Relaxed structures: Pm-3m YB6(111) on Fm-3m ScB12(111)

3 cells of YB6(111) on 4 of ScB12(111), with [11-2] along [10-1]; the film is strained by +4.5% and +4.5% in the plane and −4.0% along its normal. The learned potential PET-MAD placed the film on the substrate, for up to three pairs of terminations. DFT then relaxed up to 6 Å on each side of the interface, with the rest of the substrate held and the rest of the film rigid, and the same atoms of each slab alone.

The interface (234 B, 12 Sc and 15 Y atoms), relaxed in r2SCAN+rVV10:
261
Lattice="10.4628 0 0 -5.2314 9.061 0 0 0 35.84" pbc="T T F"
B 2.627 0.598 6.594
B 7.858 0.598 6.594
B 1.822 1.978 6.6
B 3.417 1.983 6.591
B 7.053 1.978 6.6
B 8.648 1.983 6.591
B 0.011 5.128 6.594
B 5.243 5.128 6.594
B -0.794 6.508 6.6
B 0.801 6.514 6.591
B 4.437 6.508 6.6
B 6.032 6.514 6.591
Sc 5.225 -0.001 7.325
Sc 10.456 -0.001 7.325
Sc 2.609 4.53 7.325
Sc 7.841 4.53 7.325
B -0.865 2.529 7.824
B 0.863 2.526 7.823
B 4.366 2.529 7.824
B 6.094 2.526 7.823
B 0.004 4.023 7.817
B 5.236 4.023 7.817
B -3.481 7.059 7.824
B -1.753 7.056 7.823
B 1.75 7.059 7.824
B 3.478 7.056 7.823
B -2.611 8.554 7.817
B 2.62 8.554 7.817
B 1.728 0.02 9.269
B 3.502 0.02 9.272
B 6.959 0.02 9.269
B 8.734 0.02 9.272
B 0.881 1.483 9.271
B 4.346 1.485 9.271
B 6.112 1.483 9.271
B 9.577 1.485 9.271
B 1.77 3.015 9.28
B 3.46 3.016 9.28
B 7.001 3.015 9.28
B 8.691 3.016 9.28
B -0.888 4.551 9.269
B 0.887 4.551 9.272
B 4.344 4.551 9.269
B 6.118 4.551 9.272
B -1.735 6.014 9.271
B 1.73 6.015 9.271
B 3.497 6.014 9.271
B 6.962 6.015 9.271
B -0.846 7.545 9.28
B 0.844 7.547 9.28
B 4.386 7.545 9.28
B 6.075 7.547 9.28
B 0.001 2 10.714
B 5.232 2 10.714
B -0.883 3.532 10.715
B 0.882 3.534 10.717
B 4.348 3.532 10.715
B 6.114 3.534 10.717
B -2.615 6.531 10.714
B 2.617 6.531 10.714
B -3.499 8.062 10.715
B -1.733 8.064 10.717
B 1.733 8.062 10.715
B 3.498 8.064 10.717
Sc 2.616 1.51 11.394
Sc 7.847 1.51 11.394
Sc 0 6.041 11.394
Sc 5.231 6.041 11.394
B 0 1.023 12.082
B 5.231 1.023 12.082
B -1.73 4.019 12.082
B 1.73 4.019 12.082
B 3.502 4.019 12.082
B 6.961 4.019 12.082
B -2.616 5.554 12.082
B 2.616 5.554 12.082
B -4.345 8.55 12.082
B -0.886 8.55 12.082
B 0.886 8.55 12.082
B 4.345 8.55 12.082
B 1.772 0 13.529
B 3.459 0 13.529
B 7.003 0 13.529
B 8.691 0 13.529
B -0.886 1.535 13.529
B 0.886 1.535 13.529
B 4.345 1.535 13.529
B 6.117 1.535 13.529
B -1.73 2.996 13.529
B 1.73 2.996 13.529
B 3.502 2.996 13.529
B 6.961 2.996 13.529
B -0.844 4.531 13.529
B 0.844 4.531 13.529
B 4.388 4.531 13.529
B 6.075 4.531 13.529
B -3.502 6.065 13.529
B -1.73 6.065 13.529
B 1.73 6.065 13.529
B 3.502 6.065 13.529
B -4.345 7.526 13.529
B -0.886 7.526 13.529
B 0.886 7.526 13.529
B 4.345 7.526 13.529
B 6.037 0.518 14.918
B 1.764 4.957 14.917
B 5.283 8.102 14.914
B 4.245 0.347 14.993
B 9.521 0.472 14.988
B 0.808 0.671 14.993
B 2.803 3.487 14.997
B 7.867 3.492 15.032
B 6.96 5.043 15.025
B -1.714 5.052 15.033
B 3.506 5.103 14.991
B 0.06 7.997 14.991
Sc -0.079 3.07 15.53
Sc -2.613 7.476 15.514
Sc 5.313 3.099 15.57
Sc 2.593 7.548 15.62
B 6.981 0.902 16.212
B 0.951 5.565 16.216
B 5.156 7.096 16.213
B 3.28 0.71 16.406
B 8.694 0.884 16.427
B 1.609 1.311 16.402
B 2.967 2.459 16.404
B 4.283 5.606 16.43
B 0.102 7.064 16.419
B 7.801 2.488 16.459
B -0.825 5.491 16.467
B 6.133 5.628 16.462
B -4.189 7.479 17.445
B 4.332 1.598 17.498
B 6.06 1.638 17.462
B 1.671 2.919 17.498
B 0.771 4.396 17.46
B -3.363 9.012 17.489
B 1.744 5.99 17.641
B 4.386 7.537 17.641
B 1.735 9.06 17.631
B 9.541 1.466 17.868
B 6.904 2.992 17.864
B -0.818 4.451 17.871
B 4.373 4.565 17.865
B -3.459 6.09 17.898
B -0.82 7.49 17.863
B 3.573 0.037 18.03
B 0.891 1.393 18.031
B 3.404 3.037 18.038
B 8.647 3.003 18.134
B 6.147 4.579 18.123
B 3.458 6.033 18.089
B 0.927 7.557 18.066
B 3.502 8.994 18.085
B -1.688 5.945 18.162
B 2.149 0.509 19.181
B 3.705 1.567 19.187
B 2.012 2.387 19.184
B 2.033 6.576 19.212
B 3.744 7.48 19.218
B 2.093 8.53 19.21
B 7.29 3.622 19.398
B -1.562 4.466 19.405
B -3.093 5.425 19.412
Y -0.742 1.615 20.213
Y 4.432 4.399 20.22
Y -0.973 7.63 20.218
B 6.615 0.608 20.347
B 1.388 5.393 20.342
B 5.093 7.521 20.348
B 5.054 1.526 20.356
B 6.593 2.407 20.404
B 1.377 3.58 20.352
B -0.156 4.466 20.413
B -3.798 6.648 20.404
B -3.789 8.425 20.351
B 5.586 0.586 21.794
B 7.139 1.484 21.799
B 5.579 2.359 21.848
B 1.94 4.502 21.781
B 0.378 5.403 21.802
B 5.602 6.651 21.81
B -3.321 7.561 21.84
B -4.864 8.452 21.782
B 0.401 3.623 21.854
Y 7.769 4.58 22.154
Y 2.756 7.45 22.194
Y 2.651 1.503 22.381
B -0.347 0.606 22.696
B 8.572 1.492 22.689
B -0.333 2.397 22.73
B 4.892 3.61 22.726
B 3.349 4.517 22.688
B 4.895 5.412 22.702
B -0.343 6.639 22.697
B -1.898 7.536 22.72
B -0.335 8.42 22.706
B 9.091 0.602 24.11
B 0.168 1.484 24.133
B -1.372 2.38 24.12
B 3.854 3.638 24.129
B 5.402 4.517 24.136
B 3.862 5.412 24.117
B -1.361 6.642 24.121
B 0.175 7.533 24.123
B -1.361 8.425 24.126
Y 6.118 1.491 24.545
Y 0.887 4.512 24.545
Y -4.344 7.532 24.545
B 1.615 1.492 24.948
B 6.847 4.512 24.948
B 1.615 7.533 24.948
B 3.159 0.609 24.966
B 3.157 2.381 24.964
B -2.072 3.63 24.966
B -2.075 5.402 24.964
B 3.159 6.65 24.966
B 3.157 8.422 24.964
B 2.11 2.399 26.35
B -3.122 5.419 26.35
B 2.11 8.439 26.35
B 2.114 0.594 26.358
B 3.672 1.501 26.395
B 7.346 3.614 26.358
B -1.559 4.521 26.395
B 2.114 6.635 26.358
B 3.672 7.541 26.395
Y 9.254 1.488 26.712
Y 4.022 4.509 26.712
Y -1.209 7.529 26.712
B 6.635 0.615 27.223
B 6.641 2.374 27.232
B 1.403 3.635 27.223
B 1.409 5.395 27.232
B -3.828 6.655 27.223
B -3.822 8.415 27.232
B 5.112 1.498 27.257
B -0.119 4.519 27.257
B 5.112 7.539 27.257
B 5.639 0.618 28.692
B 7.17 1.487 28.717
B 5.652 2.357 28.699
B 0.407 3.639 28.692
B 1.939 4.507 28.717
B 0.42 5.377 28.699
B 5.639 6.659 28.692
B -3.292 7.527 28.717
B -4.811 8.398 28.699
Y 2.223 1.537 28.807
Y 7.454 4.558 28.807
Y 2.223 7.578 28.807
B -0.343 0.675 29.289
B 8.71 1.476 29.317
B -0.344 2.291 29.282
B 4.888 3.695 29.289
B 3.479 4.497 29.317
B 4.887 5.312 29.282
B -0.343 6.715 29.289
B -1.753 7.517 29.317
B -0.344 8.332 29.282

The strained slab of Pm-3m YB6(111) alone (90 B and 15 Y atoms), relaxed in r2SCAN+rVV10:
105
Lattice="10.4628 0 0 -5.2314 9.061 0 0 0 23.04" pbc="T T F"
B 2.074 0.645 6.726
B 3.51 1.441 6.722
B 2.078 2.252 6.717
B 7.305 3.665 6.726
B -1.721 4.461 6.722
B 7.31 5.272 6.717
B 2.074 6.685 6.726
B 3.51 7.482 6.722
B 2.078 8.292 6.717
Y -0.495 1.466 7.201
Y 4.737 4.487 7.201
Y -0.495 7.507 7.201
B 6.579 0.577 7.341
B 6.575 2.32 7.349
B 1.347 3.598 7.341
B 1.343 5.34 7.349
B 6.578 6.618 7.341
B -3.888 8.36 7.349
B 5.035 1.446 7.354
B -0.196 4.466 7.354
B 5.035 7.486 7.354
B 5.582 0.562 8.811
B 7.123 1.446 8.775
B 5.577 2.33 8.81
B 0.35 3.583 8.81
B 1.892 4.466 8.775
B 0.345 5.351 8.81
B 5.582 6.603 8.81
B -3.34 7.487 8.775
B 5.577 8.371 8.81
Y 2.803 1.509 9.357
Y -2.428 4.529 9.357
Y 2.803 7.549 9.357
B 8.558 1.453 9.641
B 3.326 4.473 9.641
B -1.905 7.493 9.641
B 10.112 0.555 9.686
B -0.351 2.341 9.684
B 4.881 3.575 9.686
B 4.881 5.362 9.684
B -0.351 6.596 9.686
B -0.351 8.382 9.684
B 9.075 0.569 11.087
B 0.157 1.454 11.109
B 9.073 2.346 11.082
B 3.843 3.589 11.087
B 5.389 4.474 11.109
B 3.842 5.366 11.082
B -1.388 6.61 11.087
B 0.157 7.494 11.109
B -1.39 8.387 11.082
Y 6.106 1.453 11.526
Y 0.875 4.473 11.526
Y 6.106 7.494 11.526
B 3.147 0.571 11.948
B 1.603 1.454 11.929
B 3.145 2.343 11.945
B 8.379 3.591 11.948
B 6.835 4.474 11.929
B -2.086 5.364 11.945
B 3.147 6.612 11.948
B 1.603 7.495 11.929
B 3.145 8.384 11.945
B 2.102 0.556 13.34
B 2.098 2.361 13.331
B 7.334 3.576 13.34
B 7.329 5.381 13.331
B 2.102 6.597 13.34
B 2.098 8.401 13.331
B 3.66 1.462 13.376
B -1.571 4.483 13.376
B 3.66 7.503 13.376
Y 9.242 1.45 13.693
Y 4.011 4.47 13.693
Y -1.221 7.491 13.693
B 6.623 0.576 14.204
B 5.101 1.46 14.238
B 6.629 2.336 14.213
B 1.391 3.597 14.204
B -0.131 4.48 14.238
B 1.397 5.356 14.213
B 6.623 6.617 14.204
B 5.101 7.501 14.238
B -3.834 8.377 14.213
B 5.627 0.58 15.673
B 7.159 1.448 15.698
B 5.64 2.319 15.68
B 0.395 3.601 15.673
B 1.927 4.469 15.698
B 0.408 5.339 15.68
B 5.627 6.621 15.673
B -3.304 7.489 15.698
B -4.823 8.359 15.68
Y 2.211 1.499 15.788
Y 7.442 4.519 15.788
Y 2.211 7.54 15.788
B -0.355 0.636 16.27
B 8.698 1.438 16.298
B -0.356 2.253 16.263
B 4.876 3.657 16.27
B 3.467 4.458 16.298
B 4.875 5.274 16.263
B -0.355 6.677 16.27
B -1.765 7.479 16.298
B -0.356 8.294 16.263

The interface (234 B, 12 Sc and 15 Y atoms), relaxed in r2SCAN+rVV10:
261
Lattice="10.4628 0 0 -5.2314 9.061 0 0 0 35.84" pbc="T T F"
B 0.521 1.291 6.599
B 5.753 1.291 6.599
B -1.233 4.315 6.595
B 3.999 4.315 6.595
B -2.094 5.821 6.599
B 3.137 5.821 6.599
B -3.848 8.846 6.595
B 1.383 8.846 6.595
B 4.051 1.319 6.899
B 9.282 1.319 6.899
B 3.203 2.821 6.922
B 8.435 2.821 6.922
B 1.435 5.85 6.899
B 6.666 5.85 6.899
B 0.588 7.351 6.922
B 5.819 7.351 6.922
B 1.44 2.688 6.97
B 6.671 2.688 6.97
B 0.44 4.413 6.955
B 5.672 4.413 6.955
B -1.176 7.219 6.97
B 4.055 7.219 6.97
B -2.176 8.943 6.955
B 3.056 8.943 6.955
B 0.043 1.988 8.216
B 5.274 1.988 8.216
B -0.858 3.602 8.222
B 4.373 3.602 8.222
B -2.573 6.518 8.216
B 2.659 6.518 8.216
B -3.474 8.132 8.222
B 1.757 8.132 8.222
B 0.87 3.516 8.354
B 6.101 3.516 8.354
B -1.746 8.047 8.354
B 3.485 8.047 8.354
Sc 2.602 1.498 9.074
Sc 7.833 1.498 9.074
Sc -0.014 6.028 9.074
Sc 5.218 6.028 9.074
B 0.003 1.028 9.634
B 5.235 1.028 9.634
B -1.717 4.044 9.636
B 3.514 4.044 9.636
B -2.612 5.559 9.634
B 2.619 5.559 9.634
B -4.333 8.575 9.636
B 0.898 8.575 9.636
B 1.749 4.024 9.682
B 6.981 4.024 9.682
B -0.867 8.554 9.682
B 4.365 8.554 9.682
B 1.772 0 11.097
B 3.459 0 11.097
B 7.003 0 11.097
B 8.691 0 11.097
B -0.886 1.535 11.097
B 0.886 1.535 11.097
B 4.345 1.535 11.097
B 6.117 1.535 11.097
B -1.73 2.996 11.097
B 1.73 2.996 11.097
B 3.502 2.996 11.097
B 6.961 2.996 11.097
B -0.844 4.531 11.097
B 0.844 4.531 11.097
B 4.388 4.531 11.097
B 6.075 4.531 11.097
B -3.502 6.065 11.097
B -1.73 6.065 11.097
B 1.73 6.065 11.097
B 3.502 6.065 11.097
B -4.345 7.526 11.097
B -0.886 7.526 11.097
B 0.886 7.526 11.097
B 4.345 7.526 11.097
B 0.886 0.511 12.544
B 4.345 0.511 12.544
B 6.117 0.511 12.544
B 9.577 0.511 12.544
B 2.616 3.508 12.544
B 7.847 3.508 12.544
B -1.73 5.042 12.544
B 1.73 5.042 12.544
B 3.502 5.042 12.544
B 6.961 5.042 12.544
B 0 8.038 12.544
B 5.231 8.038 12.544
Sc 0 3.02 13.233
Sc 5.231 3.02 13.233
Sc -2.616 7.551 13.233
Sc 2.616 7.551 13.233
B 3.446 0.917 13.943
B 6.978 1.013 13.892
B 1.694 1.107 13.889
B 7.895 2.514 13.883
B 4.386 5.445 13.929
B 0.848 5.514 13.904
B -0.935 5.568 13.94
B 6.165 5.633 13.935
B 5.12 7.048 13.895
B -0.011 7.076 13.913
B 8.759 0.963 13.971
B 2.694 2.552 13.963
B -4.249 7.517 15.123
B -3.37 8.979 15.099
B 6.101 4.474 15.237
B 4.407 1.545 15.309
B 6.098 1.51 15.312
B -1.693 3.019 15.333
B 6.974 3.038 15.264
B 1.774 6.045 15.315
B 3.461 6.076 15.252
B 0.928 7.572 15.315
B 1.804 9.032 15.325
B 1.721 3.006 15.381
B -0.856 4.498 15.363
B 0.897 4.491 15.351
B -0.847 7.569 15.42
B 3.579 0.011 15.478
B 0.912 1.387 15.483
B -0.8 1.474 15.455
B -1.772 6.022 15.468
B 6.969 5.962 15.547
B 4.484 7.566 15.529
B 3.562 9.022 15.483
B 3.478 3.031 15.553
B 4.34 4.583 15.567
B 2.336 0.36 16.712
B 5.603 5.126 16.744
B 4.272 6.287 16.741
B 5.941 6.883 16.707
B 6.922 2.112 16.777
B 8.677 2.089 16.835
B 0.058 5.061 16.835
B 0.915 6.58 16.783
B 7.802 0.539 16.904
B 3.567 1.706 16.852
B 1.807 2 16.869
B -0.864 6.569 16.921
Sc -2.514 4.485 17.303
Sc 2.549 4.605 17.297
Sc 0.19 8.951 17.286
Sc 10.217 0.115 17.532
B -3.122 8.119 17.796
B 5.894 2.937 17.862
B 0.798 2.408 18.147
B -0.914 2.685 18.126
B 4.582 1.948 18.219
B 0.18 4.005 18.154
B 3.483 6.716 18.223
B 1.784 6.983 18.195
B -1.563 7.454 18.235
B 2.514 8.507 18.229
B 5.701 4.518 18.376
B 6.186 7.283 18.495
B 4.49 5.269 19.445
B 1.221 8.118 19.401
B 6.156 5.819 19.459
B 4.79 6.989 19.455
B -0.594 8.235 19.47
B 4.645 0.93 19.554
B -0.288 2.001 19.575
B 0.967 3.222 19.635
B -0.742 3.745 19.603
Y 2.064 0.236 20.152
Y 6.949 3.015 20.264
Y 1.424 5.707 20.302
B -1.38 6.873 20.301
B 2.573 8.877 20.252
B 9.396 0.794 20.43
B 3.955 2.236 20.393
B 3.871 4.048 20.439
B -1.421 5.055 20.444
B 2.392 3.165 20.504
B -2.933 5.936 20.457
B 4.167 8.129 20.524
B 8.154 0.874 21.721
B 4.484 3.121 21.838
B -0.814 6.03 21.819
B -2.363 6.952 21.783
B 3.006 8.119 21.805
B 9.727 0.02 21.929
B 2.955 2.198 21.873
B 2.935 3.953 21.946
B -2.348 5.176 21.916
Y 0.26 8.846 21.854
Y 5.097 5.992 22.069
Y -0.082 2.927 22.338
B 0.692 0.059 22.745
B 2.26 0.932 22.736
B 7.438 2.106 22.686
B 5.911 3.041 22.713
B 0.628 6.075 22.724
B 2.213 6.928 22.696
B -3.01 8.219 22.686
B 7.451 3.915 22.751
B 2.198 5.168 22.778
B 2.75 0.014 24.141
B 6.423 2.123 24.122
B 7.971 2.993 24.142
B 6.429 3.9 24.148
B 1.182 6.968 24.129
B -4.015 8.193 24.127
B 1.225 0.915 24.15
B 1.169 5.19 24.159
B 2.713 6.082 24.167
Y 8.681 0.013 24.569
Y 3.45 3.034 24.569
Y -1.782 6.054 24.569
B 4.178 0.014 24.972
B 5.72 0.904 24.987
B 0.491 2.152 24.99
B -1.053 3.034 24.972
B 0.488 3.924 24.987
B 5.722 5.172 24.99
B 4.178 6.055 24.972
B 5.72 6.944 24.987
B 0.491 8.192 24.99
B 6.235 0.023 26.419
B 4.673 0.921 26.374
B -0.554 2.136 26.382
B 1.004 3.043 26.419
B -0.559 3.941 26.374
B 4.677 5.157 26.382
B 6.235 6.063 26.419
B 4.672 6.962 26.374
B -0.554 8.177 26.382
Y 1.354 0.01 26.736
Y 6.585 3.031 26.736
Y 1.354 6.051 26.736
B 3.966 2.157 27.246
B -1.265 5.177 27.246
B 3.966 8.198 27.246
B 7.675 0.02 27.281
B 9.204 0.896 27.256
B 2.444 3.041 27.281
B 3.972 3.917 27.256
B -2.788 6.061 27.281
B -1.259 6.937 27.256
B 9.733 0.009 28.741
B 8.215 0.879 28.723
B 2.97 2.161 28.715
B 4.502 3.029 28.741
B 2.983 3.899 28.723
B -2.261 5.181 28.715
B -0.73 6.049 28.741
B -2.248 6.92 28.723
B 2.97 8.202 28.715
Y 4.786 0.059 28.831
Y -0.446 3.08 28.831
Y 4.786 6.1 28.831
B 2.218 0.814 29.306
B 7.451 2.217 29.313
B 6.042 3.019 29.341
B 7.45 3.834 29.306
B 2.22 5.237 29.313
B 0.81 6.039 29.341
B 2.218 6.854 29.306
B -3.012 8.258 29.313
B -4.421 9.059 29.341
